Relaxed surfaces of BVCo (P-62m)

Miller indices refer to the conventional cell with roughly a = 5.7 Å, c = 3.0 Å. A slab's termination, or an adsorbate's site, needn't be the most stable one. Unless it was free, the lattice is the bulk crystal's, which may come from another functional.

A (11-21) slab (15 B, 15 Co and 15 V atoms, net moment 4 μB), relaxed in PBEsol with the first 15 atoms held:
45
Lattice="6.3847 0 0 -1.0065 6.3049 0 0 0 23.8583" pbc="T T F"
Co 0.333 0.391 10.385
B 4.372 5.125 10.377
B 3.643 1.776 11.409
B 1.179 3.878 11.409
V 5.816 2.431 11.587
V 1.483 6.126 11.587
Co 4.885 0.098 11.921
Co -0.673 4.839 11.921
V 3.352 3.93 12.085
B 0.451 0.528 12.441
Co 1.791 2.099 12.449
B 5.1 3.484 13.474
B 2.637 5.586 13.474
V 3.947 1.53 13.651
V 0.888 4.139 13.651
B 4.691 0.49 7.441
B -0.255 4.709 7.441
V 5.102 2.643 7.568
V 1.806 5.455 7.568
Co 2.889 1.482 7.928
Co 1.008 3.087 7.928
V 0.479 0.561 7.955
B 2.976 3.489 7.998
Co 4.262 4.997 8.197
B 2.172 0.067 9.409
B -0.276 2.155 9.409
V 4.366 0.687 9.605
V -0.01 4.419 9.605
Co 4.191 3.081 9.738
Co 2.382 4.624 9.738
V 1.909 2.238 10.022
Co 1.807 0.247 14.034
Co -0.041 1.824 14.034
V 4.814 5.643 14.173
Co 3.249 3.809 14.446
B 1.902 2.23 14.481
B 5.079 1.013 15.614
B 0.2 5.175 15.614
V 5.334 3.252 15.695
V 2.371 5.78 15.695
Co 3.194 1.878 15.921
Co 1.351 3.45 15.921
V 0.814 0.954 16.163
Co 4.59 5.381 16.396
B 3.254 3.815 16.514

A (20-21) slab (18 B, 18 Co and 18 V atoms, net moment 4.4 μB), relaxed in PBEsol with the first 21 atoms held:
54
Lattice="5.609 0 0 2.8045 7.7982 0 0 0 25.3375" pbc="T T F"
B 2.804 2.571 10.447
V 1.644 0.613 10.457
Co 4.218 5.966 11.08
B 5.609 1.562 11.713
V 4.448 3.52 11.703
Co 3.5 1.304 12.037
Co 6.305 5.215 12.023
B 5.609 7.159 12.03
V 7.93 7.159 12.03
B 2.804 4.957 12.347
V 1.644 2.999 12.357
Co 1.413 0.554 12.98
B 5.609 3.948 13.613
V 4.448 5.907 13.603
B 2.804 1.747 13.93
V 5.126 1.747 13.93
Co 3.5 3.69 13.937
Co 6.305 7.601 13.923
B 2.804 7.343 14.247
V 7.253 5.385 14.257
Co 1.413 2.94 14.88
Co 4.17 1.285 7.546
B 2.741 4.638 8.016
V 7.386 6.626 7.984
B 5.682 2.471 8.12
Co 0.702 0.529 8.348
V 2.316 2.376 8.32
Co 6.364 4.415 8.337
B 2.742 0.126 8.489
V 4.325 6.023 8.57
Co 4.2 3.54 9.009
V 4.423 1.116 9.791
B 2.811 6.968 9.875
Co 6.307 6.614 10.031
Co 6.273 2.777 10.108
B 5.53 4.714 10.136
V 2.312 4.749 10.18
V 1.681 0.513 15.462
B 5.622 6.345 15.503
B 2.75 4.194 15.809
V 5.126 4.155 15.773
Co 3.51 6.135 15.842
Co 3.512 2.297 15.905
B 5.62 1.931 16.07
V 7.221 7.782 16.265
Co 7.025 5.363 16.925
B 2.762 0.987 17.384
V 1.541 2.885 17.377
Co 0.71 0.547 17.556
Co 3.571 4.499 17.609
V 5.156 6.541 17.622
B 2.869 6.44 17.757
B 5.56 4.276 17.934
V 4.619 2.27 17.951

A (21-31) slab (21 B, 21 Co and 21 V atoms, net moment 4.7 μB), relaxed in PBEsol with the first 25 atoms held:
63
Lattice="6.3847 0 0 0.4508 8.2749 0 0 0 25.0289" pbc="T T F"
Co 0.964 3.792 10.681
Co 4.254 5.862 10.693
B 4.65 1.219 10.815
Co 2.797 2.278 11.071
B 2.915 4.339 11.077
B 1.179 7.459 11.339
V 3.352 8.137 11.348
V 0.438 1.438 11.457
V 6.411 5.61 11.999
Co 2.421 5.962 12.254
Co 5.712 8.031 12.266
B 6.107 3.388 12.388
Co 4.254 4.447 12.644
B 4.372 6.508 12.65
B 2.186 1.353 12.912
V 4.359 2.032 12.921
V 1.895 3.608 13.03
V 1.483 7.78 13.572
Co 0.333 1.926 13.839
Co 3.878 8.131 13.827
B 1.179 5.558 13.961
B 5.378 0.403 14.223
Co 5.712 6.616 14.217
B 3.643 3.523 14.485
V 5.816 4.201 14.494
V 2.605 7.245 7.449
B 0.101 0.023 7.732
Co 1.491 1.547 7.66
Co 4.929 7.776 7.747
B 2.175 5.146 7.803
Co 0.432 6.264 8.03
B 4.607 3.148 8.313
V 0.299 3.868 8.296
V 4.364 5.367 8.326
V 3.443 1.233 8.942
Co 5.769 1.547 8.898
Co 2.735 3.587 8.956
B 3.626 7.289 9.32
Co 1.29 0.031 9.451
B 1.339 2.149 9.518
B 6.093 5.29 9.825
V 1.895 5.943 9.854
V 5.816 7.546 9.873
V 4.957 3.432 10.462
V 3.372 5.777 14.591
V 2.512 1.677 15.115
Co 4.885 2.034 15.426
Co 1.843 4.148 15.393
B 2.627 7.708 15.484
Co 0.418 0.576 15.749
B 0.47 2.59 15.737
B 5.078 5.677 16.156
V 0.824 6.349 16.171
V 4.772 7.895 16.288
V 3.883 3.809 16.722
Co 3.077 6.075 16.822
Co 6.269 4.077 16.864
B 3.615 1.613 17.108
Co 1.734 2.535 17.238
B 1.785 4.57 17.371
B 6.638 7.992 17.444
V 1.941 0.082 17.513
V 5.73 1.719 17.661
